Relaxed point defects in Ta2GaN (P63/mmc)

Each is one defect in a periodic cell, named by the atoms that it adds and removes. Nearby atoms may have rearranged, and its site needn't be the most stable one. Unless it was free, the lattice is the bulk crystal's, which may come from another functional.

Rh in place of one Ga atom (Ga23N24RhTa48), relaxed in r2SCAN:
96
Lattice="-8.8635 -5.1173 0 8.8635 -5.1173 0 0 0 14.4087" pbc="T T T"
N -5.891 -5.125 0.003
N -2.954 -5.109 0.002
N 0.003 -5.098 0.003
N 2.959 -5.109 0.002
N 5.896 -5.125 0.003
N -4.422 -2.559 0.002
N -1.48 -2.563 0.002
N 1.485 -2.563 0.002
N 4.427 -2.559 0.002
Ta -1.469 -9.377 1.33
Ta 1.475 -9.377 1.33
Ta 0.003 -6.828 1.33
Ta -2.954 -6.821 1.37
Ta 2.959 -6.821 1.37
Ta -4.424 -4.259 1.411
Ta -1.481 -4.26 1.411
Ta 1.486 -4.26 1.411
Ta 4.429 -4.259 1.411
Ta -2.951 -1.711 1.411
Ta 0.003 -1.706 1.37
Ta 2.956 -1.711 1.411
Ga -2.795 -8.523 3.603
Rh 0.003 -8.528 3.603
Ga 2.8 -8.523 3.603
Ga -1.4 -6.108 3.603
Ga 1.405 -6.107 3.603
Ga -4.402 -5.984 3.603
Ga 4.407 -5.984 3.603
Ga -7.467 -5.835 3.603
Ga 7.472 -5.835 3.603
Ga -2.952 -3.41 3.603
Ga 0.003 -3.378 3.603
Ga 2.957 -3.411 3.603
Ta -2.954 -6.821 5.836
Ta 2.959 -6.821 5.836
Ta -4.424 -4.259 5.795
Ta -1.481 -4.26 5.795
Ta 1.486 -4.26 5.795
Ta 4.429 -4.259 5.795
Ta -2.951 -1.711 5.795
Ta 0.002 -1.706 5.836
Ta 2.956 -1.711 5.795
Ta -1.47 -9.377 5.876
Ta 1.475 -9.377 5.876
Ta 0.002 -6.828 5.876
N -1.483 -7.67 7.237
N 1.488 -7.67 7.237
N -5.891 -5.125 7.203
N -2.954 -5.109 7.204
N 0.003 -5.098 7.203
N 2.959 -5.109 7.204
N 5.896 -5.125 7.203
N -4.422 -2.559 7.204
N -1.48 -2.563 7.204
N 1.485 -2.563 7.204
N 4.427 -2.559 7.204
N 0.002 -0.008 7.237
Ta 0.003 -8.527 8.617
Ta -7.376 -5.968 8.597
Ta -4.422 -5.973 8.596
Ta -1.47 -5.962 8.597
Ta 1.476 -5.962 8.597
Ta 4.428 -5.973 8.596
Ta 7.381 -5.969 8.597
Ta -5.903 -3.417 8.597
Ta -2.952 -3.41 8.596
Ta 0.003 -3.402 8.596
Ta 2.957 -3.41 8.596
Ta 5.908 -3.417 8.597
Ga -5.896 -6.826 10.807
Ga -2.941 -6.828 10.807
Ga 0.003 -6.808 10.807
Ga 2.946 -6.828 10.807
Ga 5.901 -6.826 10.807
Ga -7.372 -4.27 10.807
Ga -4.42 -4.27 10.807
Ga -1.473 -4.252 10.807
Ga 1.478 -4.251 10.807
Ga 4.425 -4.27 10.807
Ga 7.377 -4.27 10.807
Ga 0.003 -1.692 10.808
Ta 0.003 -8.527 12.998
Ta -7.376 -5.968 13.018
Ta -4.422 -5.973 13.019
Ta -1.47 -5.962 13.018
Ta 1.476 -5.962 13.018
Ta 4.428 -5.973 13.019
Ta 7.381 -5.969 13.018
Ta -5.903 -3.417 13.018
Ta -2.952 -3.41 13.019
Ta 0.003 -3.402 13.019
Ta 2.957 -3.41 13.019
Ta 5.908 -3.417 13.018
N -1.482 -7.67 14.378
N 1.488 -7.67 14.378
N 0.002 -0.007 14.378
